Relaxed structures: C2/m As2Te3(201) on I-42m Cu2CdSnTe4(001)

3 cells of As2Te3(201) on 4 of Cu2CdSnTe4(001), with [010] along [100]; the film is strained by +3.0% and −3.5% in the plane and −0.6% along its normal. The learned potential PET-MAD placed the film on the substrate, for up to three pairs of terminations. DFT then relaxed up to 6 Å on each side of the interface, with the rest of the substrate held and the rest of the film rigid, and the same atoms of each slab alone.

The interface (48 As, 16 Cd, 32 Cu, 16 Sn and 136 Te atoms), relaxed in r2SCAN+rVV10:
248
Lattice="-12.4273 0 0 -6.2137 -12.4273 0 0 0 60.48" pbc="T T F"
Cu -15.526 -12.4 7.298
Cu -9.313 -12.4 7.298
Te -13.757 -10.749 7.292
Te -7.543 -10.749 7.292
Te -11.056 -7.865 7.292
Te -4.843 -7.865 7.292
Cu -9.313 -6.186 7.298
Cu -3.099 -6.186 7.298
Te -13.757 -4.535 7.292
Te -7.543 -4.535 7.292
Te -11.056 -1.651 7.292
Te -4.843 -1.651 7.292
Cd -15.537 -9.332 9
Cd -9.323 -9.332 9
Cd -9.323 -3.118 9
Cd -3.11 -3.118 9
Sn -12.432 -6.22 9.072
Sn -6.218 -6.22 9.072
Sn -6.218 -0.007 9.072
Sn -0.005 -0.007 9.072
Te -17.091 -10.888 10.809
Te -10.877 -10.888 10.809
Te -13.986 -7.759 10.808
Te -7.772 -7.759 10.808
Te -10.877 -4.674 10.809
Te -4.664 -4.674 10.809
Te -7.772 -1.545 10.808
Te -1.558 -1.545 10.808
Cu -12.427 -9.32 12.135
Cu -6.214 -9.32 12.135
Cu -9.321 -6.214 12.135
Cu -3.107 -6.214 12.135
Cu -12.427 -3.107 12.135
Cu -6.214 -3.107 12.135
Cu -9.32 0 12.135
Cu -3.107 0 12.135
Te -13.993 -10.861 13.469
Te -7.78 -10.861 13.469
Te -10.861 -7.78 13.469
Te -4.648 -7.78 13.469
Te -13.993 -4.648 13.469
Te -7.78 -4.648 13.469
Te -10.861 -1.566 13.469
Te -4.648 -1.566 13.469
Sn -15.534 -9.32 15.223
Sn -9.32 -9.32 15.223
Cd -12.427 -6.214 15.223
Cd -6.214 -6.214 15.223
Sn -9.321 -3.107 15.223
Sn -3.107 -3.107 15.223
Cd -6.214 0 15.223
Cd 0 0 15.223
Te -17.075 -10.861 16.977
Te -10.861 -10.861 16.977
Te -13.993 -7.78 16.977
Te -7.78 -7.78 16.977
Te -10.861 -4.648 16.977
Te -4.648 -4.648 16.977
Te -7.78 -1.566 16.977
Te -1.566 -1.566 16.977
Cu -12.427 -9.32 18.311
Cu -6.214 -9.32 18.311
Cu -9.321 -6.214 18.311
Cu -3.107 -6.214 18.311
Cu -12.427 -3.107 18.311
Cu -6.214 -3.107 18.311
Cu -9.32 0 18.311
Cu -3.107 0 18.311
Te -13.968 -10.886 19.645
Te -7.755 -10.886 19.645
Te -10.886 -7.755 19.645
Te -4.673 -7.755 19.645
Te -13.968 -4.673 19.645
Te -7.755 -4.673 19.645
Te -10.886 -1.541 19.645
Te -4.673 -1.541 19.645
Cd -15.534 -9.32 21.398
Cd -9.32 -9.32 21.398
Sn -12.427 -6.214 21.398
Sn -6.214 -6.214 21.398
Cd -9.321 -3.107 21.398
Cd -3.107 -3.107 21.398
Sn -6.214 0 21.398
Sn 0 0 21.398
Te -17.1 -10.886 23.152
Te -10.886 -10.886 23.152
Te -13.968 -7.755 23.152
Te -7.755 -7.755 23.152
Te -10.886 -4.673 23.152
Te -4.673 -4.673 23.152
Te -7.755 -1.541 23.152
Te -1.541 -1.541 23.152
Cu -12.427 -9.32 24.486
Cu -6.214 -9.32 24.486
Cu -9.321 -6.214 24.486
Cu -3.107 -6.214 24.486
Cu -12.427 -3.107 24.486
Cu -6.214 -3.107 24.486
Cu -9.32 0 24.486
Cu -3.107 0 24.486
Te -13.969 -10.868 25.784
Te -7.797 -10.824 25.797
Te -4.664 -7.755 25.804
Te -10.923 -7.718 25.81
Te -13.939 -4.702 25.82
Te -7.769 -4.674 25.837
Te -10.856 -1.581 25.821
Te -4.663 -1.573 25.788
Cd -6.189 -12.373 27.538
Sn -15.462 -9.254 27.499
Sn -9.373 -9.268 27.513
Sn -3.109 -3.15 27.479
Cd -6.245 -6.255 27.648
Sn -9.375 -3.186 27.582
Cd -6.259 -0.053 27.569
Cd -12.49 -6.284 27.721
Te -16.837 -10.931 29.219
Te -10.798 -10.917 29.205
Te -1.752 -1.415 29.17
Te -4.389 -4.857 29.265
Te -7.854 -1.606 29.322
Cu -6.209 -9.313 29.402
Te -8 -7.686 29.394
Te -10.842 -4.72 29.421
Te -14.107 -7.817 29.473
Cu -6.036 -3.146 29.996
Cu -12.872 -9.895 30.135
Cu -12.613 -3.115 30.09
Te -13.577 -11.699 31.892
Te -17.826 -12.359 32.082
Te -9.308 -12.195 32.079
Te -13.484 -3.232 32.549
Te -5.358 -3.067 32.54
Te -9.416 -3.13 32.584
As -5.326 -10.036 33.303
Te -15.656 -6.576 33.342
Te -11.481 -6.58 33.347
Te -7.343 -6.569 33.339
As -9.412 -9.966 33.44
As -13.565 -9.751 33.567
As -1.181 -0.77 33.813
As -5.297 -0.641 33.838
As -9.481 -0.706 33.903
As -11.445 -3.817 34.385
As -7.396 -3.751 34.364
As -3.283 -3.828 34.5
Te -7.317 -10.505 35.071
Te -15.749 -10.445 35.102
As -9.391 -6.981 35.123
As -5.293 -6.992 35.102
As -13.572 -6.948 35.091
Te -11.454 -10.446 35.19
Te -7.347 -1.31 35.648
Te -11.367 -1.388 35.736
Te -3.367 -1.358 35.718
Te -13.593 -4.582 36.289
Te -5.258 -4.642 36.3
Te -9.391 -4.658 36.352
Te -15.628 -7.7 37.614
Te -11.485 -7.7 37.614
Te -7.343 -7.7 37.614
Te -17.7 -10.992 38.261
Te -13.557 -10.992 38.261
Te -9.415 -10.992 38.261
As -11.488 -5.375 38.84
As -7.345 -5.375 38.84
As -3.203 -5.375 38.84
Te -9.413 -1.955 39.011
Te -5.271 -1.955 39.011
Te -1.129 -1.955 39.011
As -13.559 -8.561 39.528
As -9.417 -8.561 39.528
As -5.274 -8.561 39.528
As -15.629 -11.649 40.084
As -11.487 -11.649 40.084
As -7.344 -11.649 40.084
Te -13.558 -5.828 40.599
Te -9.416 -5.828 40.599
Te -5.273 -5.828 40.599
As -11.486 -2.409 40.771
As -7.344 -2.409 40.771
As -3.201 -2.409 40.771
Te -15.628 -9.217 41.35
Te -11.486 -9.217 41.35
Te -7.343 -9.217 41.35
Te -11.484 -0.084 41.998
Te -7.342 -0.084 41.998
Te -3.2 -0.084 41.998
Te -13.556 -3.237 43.26
Te -9.414 -3.237 43.26
Te -5.271 -3.237 43.26
Te -15.629 -6.529 43.908
Te -11.486 -6.529 43.908
Te -7.344 -6.529 43.908
As -9.416 -0.912 44.486
As -5.274 -0.912 44.486
As -1.131 -0.912 44.486
Te -13.556 -9.92 44.657
Te -9.413 -9.92 44.657
Te -5.271 -9.92 44.657
As -11.488 -4.098 45.174
As -7.345 -4.098 45.174
As -3.203 -4.098 45.174
As -13.558 -7.186 45.73
As -9.415 -7.186 45.73
As -5.273 -7.186 45.73
Te -11.487 -1.365 46.246
Te -7.345 -1.365 46.246
Te -3.202 -1.365 46.246
As -15.629 -10.373 46.417
As -11.486 -10.373 46.417
As -7.344 -10.373 46.417
Te -13.557 -4.754 46.996
Te -9.415 -4.754 46.996
Te -5.272 -4.754 46.996
Te -15.627 -8.049 47.644
Te -11.484 -8.049 47.644
Te -7.342 -8.049 47.644
Te -17.69 -11.102 48.935
Te -13.548 -11.102 48.935
Te -9.405 -11.102 48.935
Te -9.409 -1.94 49.54
Te -5.267 -1.94 49.54
Te -1.124 -1.94 49.54
As -13.553 -8.784 50.164
As -9.411 -8.784 50.164
As -5.268 -8.784 50.164
Te -11.475 -5.346 50.167
Te -7.332 -5.346 50.167
Te -3.19 -5.346 50.167
As -15.634 -11.977 50.838
As -11.492 -11.977 50.838
As -7.349 -11.977 50.838
As -11.489 -2.613 51.396
As -7.347 -2.613 51.396
As -3.204 -2.613 51.396
Te -15.635 -9.12 51.921
Te -11.493 -9.12 51.921
Te -7.35 -9.12 51.921
As -13.546 -5.789 51.864
As -9.404 -5.789 51.864
As -5.261 -5.789 51.864
Te -11.482 -0.193 52.682
Te -7.339 -0.193 52.682
Te -3.197 -0.193 52.682
Te -13.543 -3.573 53.222
Te -9.4 -3.573 53.222
Te -5.258 -3.573 53.222

The strained slab of C2/m As2Te3(201) alone (48 As and 72 Te atoms), relaxed in r2SCAN+rVV10:
120
Lattice="-12.4273 0 0 -6.2137 -12.4273 0 0 0 34.56" pbc="T T F"
Te -17.702 -12.1 6.625
Te -13.559 -12.1 6.625
Te -9.416 -12.099 6.625
Te -13.558 -3.159 7.207
Te -9.415 -3.159 7.207
Te -5.273 -3.16 7.207
As -13.559 -9.958 8.064
As -9.417 -9.957 8.063
As -5.274 -9.958 8.064
Te -15.629 -6.611 8.056
Te -11.487 -6.611 8.057
Te -7.344 -6.611 8.057
As -9.416 -0.703 8.418
As -5.273 -0.704 8.418
As -1.132 -0.703 8.418
As -11.487 -3.787 9.037
As -7.345 -3.787 9.037
As -3.203 -3.787 9.037
Te -15.629 -10.51 9.759
Te -11.486 -10.51 9.758
Te -7.344 -10.51 9.758
As -13.556 -6.969 9.82
As -9.413 -6.97 9.821
As -5.27 -6.969 9.821
Te -11.487 -1.333 10.285
Te -7.344 -1.333 10.285
Te -3.202 -1.334 10.286
Te -13.558 -4.601 10.983
Te -9.416 -4.602 10.983
Te -5.273 -4.601 10.983
Te -15.629 -7.702 12.263
Te -11.487 -7.702 12.263
Te -7.344 -7.702 12.263
Te -17.702 -10.994 12.911
Te -13.559 -10.994 12.911
Te -9.417 -10.994 12.911
As -11.489 -5.377 13.489
As -7.347 -5.377 13.489
As -3.204 -5.377 13.489
Te -9.415 -1.957 13.66
Te -5.273 -1.957 13.66
Te -1.13 -1.957 13.66
As -13.561 -8.563 14.177
As -9.418 -8.563 14.177
As -5.276 -8.563 14.177
As -15.631 -11.651 14.733
As -11.488 -11.651 14.733
As -7.346 -11.651 14.733
Te -13.56 -5.83 15.249
Te -9.418 -5.83 15.249
Te -5.275 -5.83 15.249
As -11.488 -2.411 15.42
As -7.346 -2.411 15.42
As -3.203 -2.411 15.42
Te -15.63 -9.219 15.999
Te -11.487 -9.219 15.999
Te -7.345 -9.219 15.999
Te -11.486 -0.086 16.647
Te -7.344 -0.086 16.647
Te -3.201 -0.086 16.647
Te -13.558 -3.239 17.909
Te -9.416 -3.239 17.909
Te -5.273 -3.239 17.909
Te -15.63 -6.531 18.557
Te -11.488 -6.531 18.557
Te -7.346 -6.531 18.557
As -9.418 -0.914 19.135
As -5.276 -0.914 19.135
As -1.133 -0.914 19.135
Te -13.557 -9.922 19.306
Te -9.415 -9.922 19.306
Te -5.273 -9.922 19.306
As -11.49 -4.101 19.823
As -7.347 -4.101 19.823
As -3.205 -4.101 19.823
As -13.56 -7.189 20.38
As -9.417 -7.189 20.38
As -5.275 -7.189 20.38
Te -11.489 -1.367 20.895
Te -7.346 -1.367 20.895
Te -3.204 -1.367 20.895
As -15.63 -10.376 21.066
As -11.488 -10.376 21.066
As -7.346 -10.376 21.066
Te -13.559 -4.756 21.645
Te -9.416 -4.756 21.645
Te -5.274 -4.756 21.645
Te -15.629 -8.051 22.293
Te -11.486 -8.051 22.293
Te -7.344 -8.051 22.293
Te -17.692 -11.104 23.584
Te -13.549 -11.104 23.584
Te -9.407 -11.104 23.584
Te -9.411 -1.942 24.19
Te -5.268 -1.942 24.19
Te -1.126 -1.942 24.19
As -13.555 -8.787 24.813
As -9.412 -8.787 24.813
As -5.27 -8.787 24.813
Te -11.476 -5.348 24.817
Te -7.334 -5.348 24.817
Te -3.192 -5.348 24.817
As -15.636 -11.979 25.488
As -11.494 -11.979 25.488
As -7.351 -11.979 25.488
As -11.491 -2.615 26.045
As -7.348 -2.615 26.045
As -3.206 -2.615 26.045
As -13.548 -5.791 26.514
As -9.406 -5.791 26.514
As -5.263 -5.791 26.514
Te -15.637 -9.123 26.57
Te -11.494 -9.123 26.57
Te -7.352 -9.123 26.57
Te -11.484 -0.195 27.331
Te -7.341 -0.195 27.331
Te -3.199 -0.195 27.331
Te -13.545 -3.575 27.872
Te -9.402 -3.575 27.872
Te -5.26 -3.575 27.872
